Relaxed structures from a DFT study of Si on Al's site next to a vacancy of N in AlN (P63mc)

They can include metastable forms and reference structures, such as a clean host or a free molecule. Learned potentials proposed many of the starting structures, and made any amorphous part.

A periodic cell (Al149N149Si, charge +1, net moment 1 μB), relaxed in r2SCAN:
299
Lattice="15.5355 0 0 -7.7677 13.4541 0 0 0 14.9367" pbc="T T T"
Al 0.017 1.804 0.005
Al 3.112 1.797 -0.001
Al 9.319 1.772 0.013
Al 12.467 1.806 0.022
Al -1.553 4.483 0.002
Al 1.558 4.488 -0.001
Al 7.769 4.478 0
Al 10.873 4.48 0.005
Al -3.117 7.168 0
Al -0.011 7.157 0.001
Al 6.208 7.182 0
Al 9.315 7.173 0.001
Al -4.673 9.863 0
Al 4.639 9.877 0.013
Al 7.761 9.868 0.005
Al -6.217 12.56 0.002
Al -3.129 12.558 0.001
Al 6.243 12.586 0.021
Si 3.157 12.588 0.054
N 0.009 1.8 1.904
N 3.114 1.796 1.899
N 6.225 1.787 1.893
N 9.333 1.788 1.901
N 12.444 1.804 1.91
N -1.549 4.488 1.902
N 1.558 4.49 1.899
N 4.664 4.488 1.897
N 7.771 4.482 1.898
N 10.877 4.482 1.903
N -3.109 7.174 1.899
N 0.002 7.18 1.899
N 3.105 7.189 1.893
N 6.213 7.181 1.898
N 9.319 7.175 1.901
N -4.664 9.867 1.899
N -1.558 9.865 1.891
N 1.553 9.895 1.858
N 4.66 9.881 1.901
N 7.766 9.87 1.903
N 0.024 12.544 1.858
N -6.21 12.56 1.901
N -3.103 12.558 1.899
N 3.159 12.588 1.851
N 6.23 12.567 1.91
Al 1.562 0.9 2.494
Al 4.664 0.897 2.489
Al 7.774 0.891 2.48
Al 10.895 0.934 2.508
Al 13.999 0.908 2.508
Al 0.006 3.595 2.494
Al 3.111 3.591 2.49
Al 6.216 3.586 2.487
Al 9.322 3.591 2.493
Al 12.435 3.601 2.5
Al -1.554 6.283 2.492
Al 1.555 6.283 2.489
Al 4.659 6.283 2.487
Al 7.766 6.279 2.489
Al 10.872 6.279 2.492
Al -3.112 8.968 2.488
Al -0.003 8.976 2.476
Al 3.105 8.979 2.48
Al 6.217 8.97 2.493
Al 9.32 8.968 2.492
Al -4.658 11.659 2.492
Al -1.55 11.655 2.476
Al 1.566 11.669 2.47
Al 4.702 11.66 2.508
Al 7.782 11.661 2.5
N 1.557 0.898 4.393
N 4.664 0.898 4.387
N 7.773 0.892 4.379
N 10.881 0.896 4.392
N 13.986 0.9 4.401
N 0.002 3.591 4.393
N 3.109 3.59 4.389
N 6.216 3.586 4.386
N 9.322 3.585 4.391
N 12.43 3.589 4.397
N -1.553 6.282 4.39
N 1.555 6.283 4.387
N 4.659 6.282 4.386
N 7.765 6.278 4.389
N 10.873 6.278 4.391
N -3.106 8.971 4.387
N 0.007 8.978 4.376
N 3.104 8.978 4.379
N 6.211 8.973 4.391
N 9.319 8.97 4.391
N -4.658 11.661 4.39
N -1.544 11.664 4.376
N 1.57 11.671 4.365
N 4.662 11.667 4.392
N 7.769 11.662 4.397
Al 0.007 1.799 4.987
Al 3.111 1.796 4.98
Al 6.217 1.793 4.976
Al 9.321 1.794 4.983
Al 12.435 1.799 4.992
Al -1.551 4.489 4.984
Al 1.556 4.488 4.98
Al 4.662 4.486 4.977
Al 7.767 4.485 4.98
Al 10.874 4.486 4.985
Al -3.108 7.176 4.979
Al 0.002 7.18 4.974
Al 3.107 7.18 4.976
Al 6.213 7.176 4.98
Al 9.319 7.175 4.981
Al -4.661 9.866 4.979
Al -1.552 9.868 4.971
Al 1.556 9.873 4.975
Al 4.66 9.867 4.983
Al 7.768 9.867 4.985
Al -6.21 12.559 4.984
Al -3.103 12.558 4.974
Al 0.006 12.557 4.975
Al 3.113 12.562 4.994
Al 6.221 12.562 4.992
N -0.001 1.794 6.886
N 3.108 1.794 6.879
N 6.217 1.792 6.877
N 9.322 1.79 6.883
N 12.426 1.792 6.89
N -1.555 4.484 6.883
N 1.554 4.486 6.879
N 4.661 4.486 6.878
N 7.768 4.484 6.881
N 10.873 4.483 6.884
N -3.11 7.175 6.879
N -0.001 7.178 6.875
N 3.106 7.18 6.877
N 6.212 7.177 6.881
N 9.318 7.175 6.88
N -4.663 9.866 6.879
N -1.555 9.867 6.872
N 1.552 9.87 6.876
N 4.657 9.87 6.883
N 7.764 9.867 6.884
N -6.216 12.558 6.883
N -3.107 12.556 6.875
N 0.002 12.555 6.876
N 3.105 12.557 6.888
N 6.211 12.557 6.89
Al 1.555 0.898 7.471
Al 4.661 0.897 7.466
Al 7.767 0.897 7.47
Al 10.874 0.897 7.48
Al 13.983 0.898 7.478
Al 0.001 3.59 7.471
Al 3.107 3.589 7.468
Al 6.213 3.588 7.468
Al 9.319 3.587 7.472
Al 12.427 3.589 7.475
Al -1.556 6.279 7.467
Al 1.552 6.28 7.466
Al 4.659 6.279 7.468
Al 7.765 6.278 7.47
Al 10.872 6.278 7.469
Al -3.11 8.968 7.465
Al -0.004 8.969 7.463
Al 3.106 8.97 7.469
Al 6.212 8.97 7.472
Al 9.319 8.968 7.469
Al -4.662 11.659 7.467
Al -1.557 11.658 7.463
Al 1.55 11.659 7.472
Al 4.659 11.661 7.48
Al 7.767 11.66 7.475
N 1.552 0.897 9.371
N 4.659 0.896 9.367
N 7.767 0.895 9.374
N 10.87 0.888 9.386
N 13.978 0.896 9.38
N -0.002 3.587 9.371
N 3.106 3.588 9.369
N 6.212 3.586 9.37
N 9.318 3.582 9.375
N 12.424 3.582 9.377
N -1.559 6.275 9.367
N 1.551 6.279 9.367
N 4.658 6.279 9.37
N 7.763 6.277 9.371
N 10.87 6.275 9.37
N -3.114 8.967 9.365
N -0.006 8.967 9.365
N 3.104 8.971 9.374
N 6.207 8.971 9.375
N 9.315 8.968 9.37
N -4.667 11.659 9.367
N -1.56 11.657 9.365
N 1.544 11.656 9.376
N 4.65 11.662 9.386
N 7.76 11.661 9.377
Al 1.544 9.858 9.948
Al -0.012 12.555 9.948
Al 0 1.795 9.96
Al 3.105 1.794 9.956
Al 6.209 1.794 9.956
Al 9.319 1.792 9.964
Al 12.425 1.791 9.966
Al -1.556 4.482 9.958
Al 1.552 4.484 9.956
Al 4.659 4.484 9.957
Al 7.765 4.484 9.959
Al 10.871 4.483 9.96
Al -3.112 7.172 9.955
Al -0.006 7.17 9.953
Al 3.104 7.173 9.956
Al 6.211 7.175 9.959
Al 9.317 7.174 9.958
Al -4.667 9.865 9.955
Al -1.563 9.862 9.952
Al 4.657 9.867 9.964
Al 7.764 9.865 9.96
Al 3.091 12.549 9.965
Al -6.218 12.558 9.958
Al -3.115 12.556 9.953
Al 6.209 12.557 9.966
N -0.003 1.793 11.861
N 3.106 1.794 11.857
N 6.214 1.791 11.86
N 9.326 1.782 11.875
N 12.417 1.78 11.875
N -1.559 4.477 11.859
N 1.552 4.485 11.857
N 4.661 4.486 11.86
N 7.768 4.48 11.862
N 10.871 4.479 11.862
N -3.114 7.17 11.857
N -0.008 7.167 11.853
N 3.103 7.178 11.86
N 6.209 7.179 11.862
N 9.316 7.173 11.859
N 1.54 9.85 11.859
N -4.67 9.865 11.856
N -1.566 9.86 11.852
N 4.652 9.878 11.875
N 7.76 9.867 11.862
N 3.066 12.534 11.893
N -6.225 12.558 11.86
N -3.119 12.556 11.853
N -0.022 12.555 11.859
N 6.195 12.556 11.876
Al 1.553 0.898 12.447
Al 4.655 0.894 12.444
Al 7.762 0.895 12.44
Al 10.871 0.879 12.449
Al 0 3.589 12.447
Al 3.106 3.588 12.446
Al 6.212 3.586 12.447
Al 9.32 3.584 12.449
Al 12.424 3.584 12.448
Al -1.562 6.272 12.445
Al 1.548 6.277 12.444
Al 4.657 6.279 12.447
Al 7.764 6.277 12.447
Al 10.868 6.275 12.447
Al -3.121 8.962 12.443
Al -0.024 8.954 12.442
Al 3.101 8.967 12.439
Al 6.209 8.972 12.449
Al 9.314 8.967 12.447
Al -1.579 11.648 12.442
Al 1.498 11.629 12.434
Al -4.672 11.658 12.445
Al 4.642 11.667 12.449
Al 7.761 11.659 12.448
Al 13.985 0.9 12.452
N 1.558 0.898 14.348
N 4.662 0.894 14.344
N 7.79 0.853 14.34
N 0.002 3.592 14.348
N 3.109 3.59 14.346
N 6.219 3.576 14.348
N 12.424 3.578 14.35
N -1.565 6.269 14.346
N 1.551 6.283 14.344
N 4.652 6.29 14.347
N 7.76 6.275 14.348
N 10.865 6.269 14.348
N -0.034 8.94 14.339
N -3.126 8.96 14.343
N 3.079 9.012 14.34
N 9.307 8.967 14.348
N -1.596 11.647 14.339
N -4.675 11.657 14.346
N 10.913 0.827 14.394
N 13.996 0.906 14.355
N 9.328 3.559 14.352
N 6.191 8.991 14.352
N 4.617 11.73 14.394
N 7.756 11.663 14.35
Al 6.218 1.778 14.932
Al 4.662 4.486 14.935
Al 3.095 7.188 14.932
Al -1.577 9.854 14.93
Al 1.494 9.881 14.894
Al -0.016 12.5 14.894

A periodic cell (Al149N149Si), relaxed in r2SCAN:
299
Lattice="15.5355 0 0 -7.7677 13.4541 0 0 0 14.9367" pbc="T T T"
Al -0.009 1.789 -0.001
Al 3.106 1.792 0.001
Al 6.221 1.789 -0.001
Al -1.56 4.475 0
Al 1.551 4.486 0.001
Al 4.661 4.486 0.001
Al 7.773 4.475 0
Al 10.874 4.474 0.002
Al -3.107 7.175 0.003
Al 0.005 7.186 0
Al 3.106 7.185 -0.001
Al 6.208 7.186 0
Al 9.32 7.175 0.003
Al -4.661 9.867 0.002
Al -1.545 9.872 0.002
Al 7.758 9.872 0.002
Al -6.227 12.557 0
Al -3.096 12.557 0
N 9.36 1.739 1.901
N 12.389 1.739 1.9
N -0.016 1.785 1.901
N 3.106 1.791 1.9
N 6.228 1.785 1.901
N -1.565 4.472 1.899
N 1.55 4.486 1.9
N 4.662 4.486 1.9
N 7.778 4.472 1.899
N 10.874 4.474 1.9
N -3.108 7.176 1.9
N 0.006 7.191 1.899
N 3.106 7.193 1.901
N 6.207 7.191 1.899
N 9.32 7.176 1.9
N -4.661 9.867 1.9
N -1.545 9.872 1.9
N 1.582 9.928 1.9
N 4.631 9.928 1.9
N 7.758 9.872 1.9
N -6.231 12.555 1.899
N -3.091 12.555 1.899
N 0.067 12.552 1.9
N 6.146 12.552 1.9
Al 1.547 0.896 2.489
Al 4.666 0.896 2.489
Al 7.786 0.886 2.5
Al 13.963 0.886 2.5
Al -0.005 3.584 2.489
Al 3.106 3.588 2.489
Al 6.218 3.584 2.489
Al 9.334 3.559 2.49
Al 12.414 3.559 2.49
Al -1.553 6.278 2.485
Al 1.555 6.284 2.489
Al 4.658 6.284 2.489
Al 7.766 6.278 2.485
Al 10.874 6.273 2.489
Al -3.103 8.972 2.489
Al 0.018 8.996 2.49
Al 3.106 8.991 2.499
Al 6.195 8.996 2.49
Al 9.316 8.972 2.489
Al -4.661 11.662 2.485
Al -1.522 11.663 2.49
Al 7.735 11.663 2.49
Al 10.874 0.775 2.573
Al 1.66 11.722 2.571
Al 4.554 11.722 2.573
N 1.553 0.898 4.388
N 4.66 0.898 4.388
N 7.768 0.897 4.398
N 13.981 0.897 4.398
N 0 3.588 4.388
N 3.106 3.588 4.388
N 6.213 3.588 4.388
N 9.316 3.59 4.388
N 12.432 3.59 4.388
N -1.553 6.278 4.385
N 1.553 6.278 4.388
N 4.659 6.278 4.388
N 7.766 6.278 4.385
N 10.874 6.277 4.388
N -3.106 8.97 4.388
N 0 8.965 4.387
N 3.107 8.97 4.398
N 6.213 8.965 4.388
N 9.319 8.97 4.388
N -4.661 11.661 4.385
N -1.558 11.663 4.387
N 7.771 11.663 4.388
N 10.874 0.948 4.47
N 1.51 11.635 4.469
N 4.704 11.635 4.47
Al 3.107 12.557 4.92
Al 0.001 1.795 4.98
Al 3.106 1.794 4.978
Al 6.212 1.795 4.98
Al 9.312 1.808 5.006
Al 12.437 1.808 5.006
Al -1.553 4.487 4.976
Al 1.553 4.485 4.978
Al 4.66 4.485 4.978
Al 7.766 4.487 4.976
Al 10.874 4.482 4.977
Al -3.107 7.175 4.976
Al -0.002 7.174 4.976
Al 3.106 7.174 4.98
Al 6.215 7.174 4.976
Al 9.32 7.175 4.976
Al -4.661 9.867 4.976
Al -1.552 9.868 4.977
Al 1.545 9.852 5.005
Al 4.668 9.852 5.006
Al 7.764 9.868 4.977
Al -6.212 12.557 4.976
Al -3.11 12.557 4.976
Al -0.017 12.558 5.005
Al 6.23 12.558 5.006
N 0.006 1.798 6.879
N 3.106 1.795 6.879
N 6.207 1.798 6.879
N 9.307 1.804 6.898
N 12.441 1.804 6.898
N -1.552 4.488 6.877
N 1.553 4.485 6.879
N 4.66 4.485 6.879
N 7.765 4.488 6.877
N 10.874 4.486 6.878
N -3.108 7.176 6.878
N -0.002 7.173 6.877
N 3.106 7.169 6.879
N 6.215 7.173 6.877
N 9.32 7.176 6.878
N -4.661 9.867 6.878
N -1.555 9.866 6.878
N 1.551 9.85 6.897
N 4.662 9.85 6.898
N 7.768 9.866 6.878
N -6.212 12.557 6.877
N -3.111 12.557 6.877
N -0.016 12.564 6.897
N 3.106 12.557 6.866
N 6.229 12.564 6.898
Al 10.874 0.897 7.443
Al 1.553 11.661 7.443
Al 4.66 11.661 7.443
Al 1.555 0.897 7.469
Al 4.658 0.897 7.469
Al 7.758 0.902 7.474
Al 13.99 0.902 7.474
Al 0 3.59 7.469
Al 3.106 3.588 7.468
Al 6.213 3.59 7.469
Al 9.319 3.595 7.473
Al 12.43 3.595 7.473
Al -1.554 6.279 7.469
Al 1.552 6.277 7.469
Al 4.661 6.277 7.469
Al 7.767 6.279 7.469
Al 10.874 6.28 7.468
Al -3.108 8.969 7.467
Al -0.006 8.964 7.472
Al 3.106 8.959 7.474
Al 6.219 8.964 7.472
Al 9.321 8.969 7.468
Al -4.661 11.66 7.469
Al -1.562 11.658 7.472
Al 7.774 11.658 7.472
N 10.874 0.905 9.349
N 1.546 11.656 9.349
N 4.667 11.656 9.349
N 1.554 0.896 9.371
N 4.659 0.896 9.37
N 7.76 0.901 9.368
N 13.988 0.901 9.368
N -0.001 3.59 9.371
N 3.106 3.588 9.37
N 6.214 3.59 9.371
N 9.32 3.597 9.37
N 12.428 3.597 9.37
N -1.555 6.279 9.371
N 1.551 6.278 9.37
N 4.661 6.278 9.371
N 7.767 6.279 9.371
N 10.874 6.28 9.37
N -3.109 8.969 9.37
N -0.008 8.965 9.37
N 3.106 8.961 9.368
N 6.221 8.965 9.37
N 9.322 8.969 9.37
N -4.661 11.66 9.371
N -1.562 11.656 9.37
N 7.775 11.656 9.37
Al 9.318 1.798 9.937
Al 12.43 1.798 9.937
Al 1.551 9.862 9.937
Al 4.662 9.862 9.937
Al -0.005 12.558 9.937
Al 3.106 12.557 9.9
Al 6.218 12.558 9.937
Al 0.002 1.796 9.959
Al 3.106 1.794 9.959
Al 6.21 1.796 9.959
Al -1.554 4.486 9.962
Al 1.553 4.485 9.959
Al 4.66 4.485 9.959
Al 7.767 4.486 9.962
Al 10.874 4.488 9.96
Al -3.108 7.176 9.96
Al -0.002 7.174 9.962
Al 3.106 7.172 9.959
Al 6.215 7.175 9.962
Al 9.321 7.176 9.96
Al -4.661 9.866 9.96
Al -1.557 9.865 9.96
Al 7.77 9.865 9.96
Al -6.213 12.557 9.962
Al -3.109 12.557 9.962
N 9.317 1.794 11.837
N 12.431 1.794 11.837
N 1.554 9.863 11.836
N 4.659 9.863 11.837
N -0.003 12.56 11.836
N 3.106 12.557 11.786
N 6.216 12.56 11.837
N 0.001 1.795 11.859
N 3.106 1.794 11.861
N 6.212 1.795 11.859
N -1.556 4.484 11.864
N 1.553 4.485 11.861
N 4.66 4.485 11.861
N 7.769 4.484 11.864
N 10.874 4.483 11.862
N -3.108 7.176 11.862
N -0.001 7.177 11.864
N 3.106 7.174 11.859
N 6.214 7.177 11.864
N 9.321 7.176 11.862
N -4.661 9.866 11.862
N -1.553 9.867 11.862
N 7.766 9.867 11.862
N -6.216 12.556 11.864
N -3.107 12.556 11.864
Al 1.552 0.897 12.45
Al 4.66 0.897 12.449
Al 7.768 0.896 12.434
Al 10.874 0.886 12.372
Al 13.98 0.896 12.434
Al -0.001 3.587 12.45
Al 3.106 3.588 12.449
Al 6.213 3.587 12.45
Al 9.322 3.58 12.445
Al 12.426 3.58 12.445
Al 1.553 6.279 12.449
Al 4.66 6.279 12.45
Al 10.874 6.277 12.45
Al -3.106 8.97 12.45
Al 0.005 8.975 12.445
Al 3.106 8.971 12.434
Al 6.207 8.975 12.445
Al 9.319 8.97 12.45
Al -1.547 11.663 12.445
Al 1.562 11.666 12.371
Al 4.65 11.666 12.371
Al 7.759 11.663 12.445
Al -1.554 6.279 12.451
Al 7.767 6.279 12.452
Al -4.661 11.66 12.451
N 10.874 0.821 14.268
N 1.549 0.897 14.349
N 4.663 0.897 14.349
N 7.775 0.893 14.337
N 13.974 0.893 14.337
N -0.003 3.585 14.35
N 3.106 3.588 14.35
N 6.215 3.585 14.349
N 1.554 6.282 14.349
N 4.658 6.282 14.349
N 3.106 8.978 14.337
N 1.617 11.698 14.267
N 4.594 11.698 14.268
N 9.329 3.56 14.351
N 12.419 3.56 14.351
N -1.552 6.277 14.353
N 7.765 6.277 14.353
N 10.874 6.272 14.351
N -3.102 8.973 14.351
N 0.019 8.991 14.35
N 6.193 8.991 14.351
N 9.315 8.973 14.351
N -4.661 11.663 14.353
N -1.526 11.667 14.35
N 7.739 11.667 14.35
Al 9.336 1.757 14.935
Al 12.413 1.757 14.935
Al 1.577 9.898 14.934
Al 4.636 9.898 14.935
Al 0.038 12.563 14.934
Si 3.105 12.556 14.913
Al 6.174 12.563 14.935

A periodic cell (Al149N149Si, charge -1, net moment 1 μB), relaxed in r2SCAN:
299
Lattice="15.5355 0 0 -7.7677 13.4541 0 0 0 14.9367" pbc="T T T"
Al 9.351 1.747 0.013
Al -0.007 1.787 0.004
Al 3.111 1.789 0.003
Al 6.232 1.783 0.007
Al 12.423 1.761 0.017
Al -1.559 4.476 0.002
Al 1.554 4.484 0.004
Al 4.667 4.483 0.003
Al 7.78 4.47 0.004
Al 10.88 4.473 0.005
Al -3.106 7.175 0.004
Al 0.005 7.184 0.002
Al 3.109 7.185 0.004
Al 6.212 7.184 0.002
Al 9.321 7.175 0.003
Al -4.661 9.866 0.003
Al -1.541 9.867 0.005
Al 1.579 9.887 0.017
Al 4.644 9.889 0.002
Si 3.188 12.51 0.048
Al -6.223 12.554 0.002
Al -3.088 12.553 0.004
Al 0.055 12.554 0.013
Al 6.186 12.56 0.002
N 9.377 1.743 1.908
N -0.009 1.787 1.902
N 3.113 1.788 1.902
N 6.242 1.778 1.907
N 12.432 1.832 1.9
N -1.552 4.492 1.899
N 1.556 4.483 1.902
N 4.669 4.482 1.902
N 7.782 4.471 1.901
N 10.875 4.49 1.903
N -3.111 7.178 1.903
N -0.006 7.17 1.899
N 3.108 7.186 1.902
N 6.212 7.188 1.899
N 9.318 7.179 1.9
N 1.522 9.843 1.9
N -4.666 9.867 1.9
N -1.558 9.863 1.903
N 4.64 9.912 1.884
N 7.76 9.87 1.894
N 0.072 12.534 1.908
N -6.227 12.553 1.899
N -3.088 12.551 1.901
N 6.164 12.551 1.884
Al 1.546 0.894 2.486
Al 4.675 0.892 2.49
Al 7.813 0.87 2.503
Al 13.945 0.88 2.489
Al -0.005 3.583 2.488
Al 3.11 3.586 2.489
Al 6.226 3.578 2.49
Al 9.342 3.555 2.491
Al 12.429 3.595 2.497
Al -1.555 6.279 2.49
Al 1.555 6.285 2.488
Al 4.66 6.286 2.486
Al 7.765 6.278 2.485
Al 10.869 6.28 2.492
Al -3.111 8.973 2.492
Al -0.007 8.965 2.497
Al 3.103 9.009 2.489
Al 6.184 9.008 2.481
Al 9.309 8.976 2.487
Al -4.662 11.662 2.485
Al -1.515 11.658 2.491
Al 7.719 11.667 2.481
Al 4.385 11.819 2.456
Al 10.946 0.788 2.572
Al 1.683 11.652 2.572
N 1.554 0.899 4.387
N 4.66 0.897 4.39
N 7.768 0.897 4.404
N 13.979 0.906 4.395
N 0 3.591 4.39
N 3.108 3.587 4.389
N 6.213 3.587 4.39
N 9.314 3.599 4.391
N 12.434 3.608 4.397
N -1.558 6.281 4.391
N 1.551 6.277 4.39
N 4.659 6.277 4.387
N 7.763 6.282 4.386
N 10.87 6.283 4.392
N -3.113 8.971 4.392
N -0.015 8.955 4.397
N 3.098 8.968 4.395
N 6.208 8.969 4.383
N 9.315 8.973 4.388
N 4.679 11.65 4.427
N -4.666 11.662 4.386
N -1.567 11.661 4.391
N 7.765 11.666 4.383
N 10.871 0.975 4.489
N 1.484 11.624 4.489
Al 3.094 12.564 4.876
Al -0.004 1.793 4.973
Al 3.106 1.793 4.976
Al 6.215 1.793 4.979
Al 9.312 1.814 5.007
Al 12.435 1.816 5.003
Al -1.552 4.491 4.981
Al 1.554 4.484 4.977
Al 4.661 4.485 4.976
Al 7.765 4.491 4.976
Al 10.872 4.486 4.981
Al -3.11 7.177 4.979
Al -0.004 7.17 4.981
Al 3.105 7.178 4.973
Al 6.21 7.181 4.97
Al 9.315 7.179 4.976
Al 1.537 9.849 5.003
Al -4.667 9.869 4.976
Al -1.556 9.868 4.981
Al 4.655 9.878 4.969
Al 7.755 9.873 4.968
Al -6.222 12.557 4.97
Al -3.114 12.556 4.976
Al -0.022 12.555 5.007
Al 6.2 12.556 4.969
N 0.006 1.799 6.876
N 3.107 1.794 6.879
N 6.206 1.798 6.882
N 9.3 1.809 6.903
N 12.443 1.81 6.899
N -1.551 4.49 6.883
N 1.555 4.484 6.879
N 4.66 4.484 6.879
N 7.764 4.49 6.88
N 10.872 4.489 6.883
N -3.109 7.176 6.882
N -0.003 7.17 6.883
N 3.106 7.167 6.876
N 6.213 7.174 6.874
N 9.318 7.177 6.879
N 1.547 9.845 6.899
N -4.664 9.867 6.879
N -1.559 9.866 6.883
N 4.658 9.854 6.879
N 7.766 9.867 6.871
N -6.213 12.558 6.874
N -3.114 12.558 6.88
N -0.024 12.568 6.903
N 3.099 12.561 6.853
N 6.223 12.565 6.879
Al 10.872 0.896 7.429
Al 1.553 11.662 7.429
Al 4.651 11.665 7.421
Al 1.553 0.897 7.464
Al 4.658 0.897 7.469
Al 7.758 0.902 7.478
Al 13.988 0.9 7.463
Al 0.001 3.589 7.468
Al 3.107 3.587 7.467
Al 6.213 3.59 7.469
Al 9.317 3.595 7.476
Al 12.429 3.595 7.474
Al -1.555 6.279 7.472
Al 1.553 6.277 7.468
Al 4.66 6.278 7.464
Al 7.764 6.281 7.467
Al 10.872 6.281 7.469
Al -3.111 8.97 7.469
Al -0.006 8.964 7.474
Al 3.107 8.962 7.463
Al 6.212 8.97 7.457
Al 9.317 8.972 7.464
Al -4.665 11.662 7.467
Al -1.563 11.66 7.476
Al 7.766 11.662 7.457
N 10.875 0.904 9.342
N 1.547 11.656 9.342
N 4.667 11.656 9.337
N 1.556 0.897 9.367
N 4.661 0.896 9.372
N 7.762 0.9 9.375
N 13.989 0.902 9.361
N 0.001 3.589 9.37
N 3.108 3.587 9.37
N 6.215 3.588 9.372
N 9.321 3.595 9.374
N 12.429 3.596 9.373
N -1.555 6.279 9.374
N 1.553 6.276 9.37
N 4.662 6.276 9.367
N 7.768 6.278 9.37
N 10.874 6.281 9.371
N -3.11 8.969 9.371
N -0.007 8.965 9.373
N 3.106 8.96 9.361
N 6.221 8.964 9.358
N 9.322 8.969 9.366
N -4.66 11.66 9.37
N -1.56 11.657 9.374
N 7.776 11.657 9.358
Al 9.324 1.793 9.942
Al 12.428 1.793 9.937
Al 1.554 9.867 9.937
Al 4.662 9.863 9.925
Al 0.002 12.554 9.942
Al 3.107 12.557 9.896
Al 6.218 12.558 9.925
Al 0.002 1.794 9.956
Al 3.108 1.793 9.96
Al 6.214 1.794 9.963
Al -1.553 4.485 9.962
Al 1.554 4.484 9.96
Al 4.662 4.484 9.96
Al 7.768 4.485 9.964
Al 10.875 4.487 9.961
Al -3.108 7.176 9.96
Al 0 7.174 9.962
Al 3.108 7.173 9.956
Al 6.215 7.175 9.956
Al 9.32 7.176 9.959
Al -4.662 9.866 9.959
Al -1.556 9.865 9.961
Al 7.768 9.866 9.95
Al -6.214 12.556 9.956
Al -3.107 12.556 9.964
N 9.327 1.788 11.845
N 12.43 1.789 11.839
N 1.558 9.867 11.839
N 4.662 9.856 11.822
N 0.008 12.555 11.845
N 3.113 12.554 11.785
N 6.224 12.561 11.822
N 0.004 1.794 11.855
N 3.111 1.792 11.861
N 6.218 1.791 11.863
N -1.553 4.483 11.862
N 1.556 4.483 11.861
N 4.664 4.482 11.861
N 7.773 4.48 11.866
N 10.876 4.483 11.861
N -3.107 7.175 11.861
N 0.002 7.176 11.862
N 3.109 7.172 11.855
N 6.217 7.173 11.858
N 9.322 7.174 11.86
N -4.66 9.866 11.86
N -1.552 9.866 11.861
N 7.768 9.866 11.851
N -6.211 12.556 11.858
N -3.101 12.555 11.866
Al 1.554 0.896 12.449
Al 7.777 0.891 12.444
Al 10.881 0.872 12.402
Al 13.981 0.893 12.434
Al 9.328 3.574 12.45
Al 12.428 3.577 12.446
Al 4.662 6.278 12.449
Al 0.009 8.975 12.446
Al 3.11 8.971 12.434
Al 6.21 8.973 12.439
Al 9.319 8.97 12.447
Al -1.539 11.661 12.45
Al 1.578 11.667 12.402
Al 4.661 11.66 12.359
Al 7.763 11.662 12.439
Al 4.666 0.895 12.453
Al 0.001 3.585 12.451
Al 3.109 3.586 12.451
Al 6.218 3.584 12.453
Al -1.552 6.278 12.451
Al 1.556 6.279 12.451
Al 7.769 6.276 12.451
Al 10.875 6.276 12.451
Al -3.104 8.97 12.451
Al -4.658 11.66 12.451
N 4.635 11.675 14.238
N 10.886 0.796 14.304
N 1.555 0.896 14.348
N 7.784 0.887 14.345
N 13.98 0.893 14.331
N 0 3.585 14.349
N 12.422 3.565 14.343
N -1.553 6.278 14.349
N 1.556 6.279 14.349
N 4.662 6.278 14.348
N 0.017 8.986 14.343
N 3.109 8.972 14.331
N 6.204 8.98 14.338
N 9.319 8.971 14.347
N 1.646 11.701 14.304
N 7.753 11.664 14.338
N 4.67 0.895 14.352
N 3.111 3.585 14.35
N 6.221 3.58 14.352
N 9.336 3.554 14.353
N 7.769 6.272 14.352
N 10.875 6.273 14.35
N -3.102 8.972 14.35
N -4.654 11.662 14.352
N -1.517 11.664 14.353
Al 7.759 9.871 14.935
